Relaxed structures: Pm-3m ScAl3(100) on P42/mnm MgH2(100)

5 cells of ScAl3(100) on 6 of MgH2(100), with [02-1] along [010]; the film is strained by −1.7% and −2.1% in the plane and +1.4% along its normal. The learned potential PET-MAD placed the film on the substrate, for up to three pairs of terminations. DFT then relaxed up to 6 Å on each side of the interface, with the rest of the substrate held and the rest of the film rigid, and the same atoms of each slab alone.

The interface (45 Al, 108 H, 54 Mg and 15 Sc atoms), relaxed in r2SCAN+rVV10:
222
Lattice="0 8.9351 0 -8.9631 0 0 0 0 44.8" pbc="T T F"
H -7.473 0.658 6.603
H -4.485 0.658 6.603
H -1.498 0.658 6.603
H -7.473 5.125 6.603
H -4.485 5.125 6.603
H -1.498 5.125 6.603
Mg -5.978 0.104 7.569
Mg -2.99 0.104 7.569
Mg -0.003 0.104 7.569
Mg -5.978 4.572 7.569
Mg -2.99 4.572 7.569
Mg -0.003 4.572 7.569
H -7.471 3.487 8.402
H -4.484 3.487 8.402
H -1.496 3.487 8.402
H -7.471 7.955 8.402
H -4.484 7.955 8.402
H -1.496 7.955 8.402
H -5.975 1.291 9.03
H -2.987 1.291 9.03
H 0.001 1.291 9.03
H -5.975 5.758 9.03
H -2.987 5.758 9.03
H 0.001 5.758 9.03
Mg -7.467 2.234 9.842
Mg -4.48 2.234 9.842
Mg -1.492 2.234 9.842
Mg -7.467 6.702 9.842
Mg -4.48 6.702 9.842
Mg -1.492 6.702 9.842
H -8.961 3.107 10.711
H -5.974 3.107 10.711
H -2.986 3.107 10.711
H -8.961 7.575 10.711
H -5.974 7.575 10.711
H -2.986 7.575 10.711
H -7.468 0.877 11.212
H -4.481 0.877 11.212
H -1.493 0.877 11.212
H -7.468 5.345 11.212
H -4.481 5.345 11.212
H -1.493 5.345 11.212
Mg -5.975 0 12.062
Mg -2.988 0 12.062
Mg 0 0 12.062
Mg -5.975 4.468 12.062
Mg -2.988 4.468 12.062
Mg 0 4.468 12.062
H -7.469 3.596 12.934
H -4.482 3.596 12.934
H -1.494 3.596 12.934
H -7.469 8.063 12.934
H -4.482 8.063 12.934
H -1.494 8.063 12.934
H -5.975 1.362 13.424
H -2.988 1.362 13.424
H 0 1.362 13.424
H -5.975 5.829 13.424
H -2.988 5.829 13.424
H 0 5.829 13.424
Mg -7.469 2.234 14.296
Mg -4.482 2.234 14.296
Mg -1.494 2.234 14.296
Mg -7.469 6.701 14.296
Mg -4.482 6.701 14.296
Mg -1.494 6.701 14.296
H -5.975 3.106 15.168
H -2.988 3.106 15.168
H 0 3.106 15.168
H -5.975 7.573 15.168
H -2.988 7.573 15.168
H 0 7.573 15.168
H -7.469 0.872 15.658
H -4.482 0.872 15.658
H -1.494 0.872 15.658
H -7.469 5.34 15.658
H -4.482 5.34 15.658
H -1.494 5.34 15.658
Mg -5.975 0 16.53
Mg -2.988 0 16.53
Mg 0 0 16.53
Mg -5.975 4.468 16.53
Mg -2.988 4.468 16.53
Mg 0 4.468 16.53
H -7.469 3.596 17.402
H -4.482 3.596 17.402
H -1.494 3.596 17.402
H -7.469 8.063 17.402
H -4.482 8.063 17.402
H -1.494 8.063 17.402
H -5.975 1.362 17.891
H -2.988 1.362 17.891
H 0 1.362 17.891
H -5.975 5.829 17.891
H -2.988 5.829 17.891
H 0 5.829 17.891
Mg -7.469 2.234 18.764
Mg -4.482 2.234 18.764
Mg -1.494 2.234 18.764
Mg -7.469 6.701 18.764
Mg -4.482 6.701 18.764
Mg -1.494 6.701 18.764
H -5.975 3.106 19.636
H -2.988 3.106 19.636
H 0 3.106 19.636
H -5.975 7.573 19.636
H -2.988 7.573 19.636
H 0 7.573 19.636
H -7.469 0.872 20.125
H -4.482 0.872 20.125
H -1.494 0.872 20.125
H -7.469 5.34 20.125
H -4.482 5.34 20.125
H -1.494 5.34 20.125
Mg -5.97 0.001 20.993
Mg -2.983 0.005 21.001
Mg -5.974 4.465 20.998
Mg -2.995 4.459 21.006
Mg -0.001 4.469 20.991
Mg -0.003 8.932 21.003
H -7.473 3.592 21.871
H -4.494 3.585 21.88
H -1.49 3.601 21.884
H -7.46 8.076 21.87
H -4.471 8.073 21.888
H -1.5 8.058 21.881
H -5.954 1.37 22.342
H -5.973 5.843 22.33
H -0.005 5.859 22.306
H -0.006 1.349 22.378
H -2.984 1.372 22.357
H -2.991 5.824 22.363
Mg -7.457 2.216 23.203
Mg -7.471 6.71 23.208
Mg -4.477 6.707 23.226
Mg -1.467 6.668 23.226
Mg -4.486 2.214 23.266
Mg -1.526 2.264 23.256
H -8.954 3.057 24.135
H -3.067 3.145 24.126
H -5.957 7.521 24.134
H -8.944 7.585 24.109
H -6.018 3.07 24.155
H -2.918 7.485 24.177
H -7.242 0.807 24.547
H -7.634 5.276 24.46
H -4.359 0.733 24.57
H -1.431 0.861 24.563
H -4.611 5.342 24.572
H -1.562 5.251 24.573
Mg -8.761 0.146 25.352
Mg -6.2 4.544 25.362
Mg -0.218 4.323 25.546
Mg -3.142 4.61 25.527
Mg -2.796 8.871 25.481
Mg -5.752 8.836 25.556
H -1.921 3.247 26.246
H -4.384 7.277 26.207
H -8.877 1.844 26.327
H -4.775 3.722 26.319
H -7.33 7.803 26.255
H -1.057 8.152 26.372
Al -4.188 6.75 27.841
Al -8.651 2.161 27.949
Al -7.865 4.883 27.896
Al -3.439 0.611 28.046
Al -6.031 1.341 28.029
Al -2.352 3.112 27.96
Al -5.091 3.963 27.984
Al -1.615 5.768 28.002
Al -7.08 7.682 27.953
Al -0.881 8.446 28.056
Al -8.789 6.666 29.948
Al -1.616 1.33 30.005
Al -6.956 3.121 29.987
Al -3.338 4.922 30.012
Sc -6.046 5.824 29.96
Al -5.188 8.536 29.954
Sc -7.903 0.43 30.081
Sc -4.273 2.283 30.117
Sc -0.664 3.982 30.08
Sc -2.528 7.587 30.104
Al -3.398 0.451 32.117
Al -6.082 1.343 32.112
Al -8.757 2.233 32.104
Al -2.483 3.135 32.109
Al -5.186 4.04 32.095
Al -7.856 4.921 32.081
Al -1.591 5.806 32.107
Al -4.293 6.702 32.09
Al -6.973 7.59 32.077
Al -0.708 8.485 32.102
Sc -7.871 0.452 34.161
Al -1.597 1.344 34.155
Sc -4.285 2.239 34.161
Al -6.974 3.131 34.155
Sc -0.7 4.026 34.161
Al -3.389 4.918 34.155
Sc -6.078 5.813 34.161
Al -8.767 6.705 34.155
Sc -2.493 7.6 34.161
Al -5.182 8.492 34.155
Al -3.387 0.455 36.247
Al -6.077 1.351 36.246
Al -8.765 2.242 36.247
Al -2.492 3.138 36.246
Al -5.18 4.029 36.247
Al -7.87 4.925 36.246
Al -1.594 5.817 36.247
Al -4.284 6.712 36.246
Al -6.972 7.604 36.247
Al -0.699 8.499 36.246
Sc -7.87 0.456 38.284
Al -1.594 1.351 38.296
Sc -4.285 2.243 38.284
Al -6.972 3.138 38.296
Sc -0.7 4.03 38.284
Al -3.387 4.925 38.296
Sc -6.078 5.817 38.284
Al -8.765 6.712 38.296
Sc -2.492 7.604 38.284
Al -5.18 8.499 38.296

The strained slab of Pm-3m ScAl3(100) alone (45 Al and 15 Sc atoms), relaxed in r2SCAN+rVV10:
60
Lattice="0 8.9351 0 -8.9631 0 0 0 0 24" pbc="T T F"
Al -3.374 0.447 6.802
Al -6.063 1.341 6.803
Al -8.752 2.234 6.802
Al -2.478 3.128 6.803
Al -5.167 4.021 6.802
Al -7.856 4.915 6.803
Al -1.582 5.808 6.802
Al -4.271 6.702 6.803
Al -6.96 7.595 6.802
Al -0.685 8.489 6.803
Al -1.581 1.34 8.879
Al -6.959 3.127 8.879
Al -3.374 4.914 8.879
Al -8.752 6.702 8.879
Al -5.167 8.488 8.879
Sc -7.855 0.447 8.962
Sc -4.27 2.234 8.962
Sc -0.685 4.021 8.962
Sc -6.063 5.808 8.962
Sc -2.478 7.595 8.962
Al -3.374 0.446 10.997
Al -6.062 1.341 10.996
Al -8.751 2.233 10.997
Al -2.477 3.127 10.996
Al -5.166 4.021 10.997
Al -7.855 4.915 10.996
Al -1.581 5.807 10.997
Al -4.27 6.701 10.996
Al -6.959 7.594 10.997
Al -0.685 8.489 10.996
Sc -7.854 0.447 13.058
Al -1.58 1.339 13.052
Sc -4.269 2.233 13.058
Al -6.958 3.126 13.052
Sc -0.684 4.021 13.058
Al -3.373 4.913 13.052
Sc -6.061 5.808 13.058
Al -8.75 6.7 13.052
Sc -2.476 7.595 13.058
Al -5.165 8.487 13.052
Al -3.37 0.45 15.144
Al -6.06 1.346 15.143
Al -8.748 2.237 15.144
Al -2.475 3.133 15.143
Al -5.163 4.024 15.144
Al -7.853 4.92 15.143
Al -1.578 5.811 15.144
Al -4.268 6.707 15.143
Al -6.955 7.598 15.144
Al -0.682 8.494 15.143
Sc -7.854 0.451 17.181
Al -1.578 1.346 17.193
Sc -4.268 2.238 17.181
Al -6.956 3.133 17.193
Sc -0.683 4.025 17.181
Al -3.37 4.92 17.193
Sc -6.061 5.812 17.181
Al -8.748 6.707 17.193
Sc -2.476 7.599 17.181
Al -5.163 8.494 17.193

The strained slab of Pm-3m ScAl3(100) alone (45 Al and 15 Sc atoms), relaxed in r2SCAN+rVV10:
60
Lattice="0 8.9351 0 -8.9631 0 0 0 0 24" pbc="T T F"
Sc -7.698 0.485 6.758
Sc -4.113 2.272 6.758
Sc -0.528 4.059 6.758
Sc -5.906 5.846 6.758
Sc -2.32 7.633 6.758
Al -1.424 1.379 6.872
Al -6.802 3.166 6.872
Al -3.217 4.953 6.872
Al -8.595 6.74 6.872
Al -5.009 8.527 6.872
Al -3.217 0.485 8.845
Al -5.906 1.379 8.844
Al -8.595 2.272 8.845
Al -2.32 3.166 8.844
Al -5.009 4.059 8.845
Al -7.698 4.953 8.844
Al -1.424 5.846 8.845
Al -4.113 6.74 8.844
Al -6.802 7.633 8.845
Al -0.528 8.527 8.844
Sc -7.698 0.485 10.944
Al -1.424 1.378 10.948
Sc -4.113 2.272 10.944
Al -6.802 3.165 10.948
Sc -0.528 4.059 10.944
Al -3.217 4.952 10.948
Sc -5.905 5.846 10.944
Al -8.595 6.739 10.948
Sc -2.32 7.633 10.944
Al -5.01 8.526 10.948
Al -3.217 0.483 13.006
Al -5.905 1.38 13.006
Al -8.595 2.27 13.006
Al -2.32 3.167 13.006
Al -5.01 4.057 13.006
Al -7.698 4.954 13.006
Al -1.424 5.844 13.006
Al -4.113 6.741 13.006
Al -6.802 7.631 13.006
Al -0.528 8.528 13.006
Sc -7.701 0.483 15.053
Al -1.426 1.377 15.114
Sc -4.116 2.27 15.053
Al -6.804 3.164 15.114
Sc -0.531 4.057 15.053
Al -3.218 4.951 15.114
Sc -5.909 5.844 15.053
Al -8.596 6.738 15.114
Sc -2.323 7.631 15.053
Al -5.011 8.525 15.114
Al -3.218 0.485 17.191
Al -5.907 1.379 17.189
Al -8.596 2.272 17.191
Al -2.321 3.166 17.189
Al -5.011 4.059 17.191
Al -7.699 4.953 17.189
Al -1.426 5.846 17.191
Al -4.114 6.74 17.189
Al -6.803 7.633 17.191
Al -0.529 8.527 17.189
